Relaxed surfaces of LaPtP (P-6m2)

Miller indices refer to the conventional cell with roughly a = 4.2 Å, c = 4.2 Å. A slab's termination, or an adsorbate's site, needn't be the most stable one. Unless it was free, the lattice is the bulk crystal's, which may come from another functional.

A (10-11) slab (3 La, 3 P and 3 Pt atoms), relaxed in r2SCAN with the first 5 atoms held:
9
Lattice="4.23 0 0 2.115 5.5051 0 0 0 22.0205" pbc="T T F"
Pt 2.115 0.559 6.864
La 4.23 2.876 7.161
P 2.115 5.222 7.224
Pt 2.115 3.789 9.304
La 2.115 0.63 9.76
P 4.23 2.888 10.172
Pt 4.23 1.338 12.07
La 2.115 3.688 12.447
P 2.115 0.423 12.758

A (10-11) slab (3 La, 3 P and 3 Pt atoms), relaxed in r2SCAN with the first 5 atoms held:
9
Lattice="4.23 0 0 2.115 5.5051 0 0 0 22.0205" pbc="T T F"
P 2.115 0.474 6.753
La 2.115 3.727 7.054
Pt 4.23 1.373 7.448
P 4.23 2.976 9.304
La 2.115 0.63 9.76
Pt 2.115 3.859 10.229
P 2.115 5.258 12.315
La 4.23 2.911 12.351
Pt 2.115 0.598 12.661

A (10-11) slab with H added as an adsorbate (1 H, 6 La, 6 P and 6 Pt atoms), relaxed in r2SCAN with the first 10 atoms held:
19
Lattice="2.115 5.5051 0 -6.345 5.5051 0 0 0 22.0205" pbc="T T F"
P -4.23 5.979 6.753
P 0 5.979 6.753
La -2.115 3.727 7.054
La -4.23 9.233 7.054
Pt 0 1.373 7.448
Pt -2.115 6.878 7.448
P 0 2.976 9.304
P -2.115 8.481 9.304
La -4.23 6.135 9.76
La 0 6.135 9.76
Pt -2.125 3.846 10.185
Pt -4.219 9.353 10.177
P -2.041 5.277 12.178
P -4.308 10.734 12.218
La -0.027 3.005 12.406
La -2.12 8.426 12.403
Pt -4.24 6.042 12.599
Pt 0.014 6.273 12.818
H -2.155 2.181 13.75
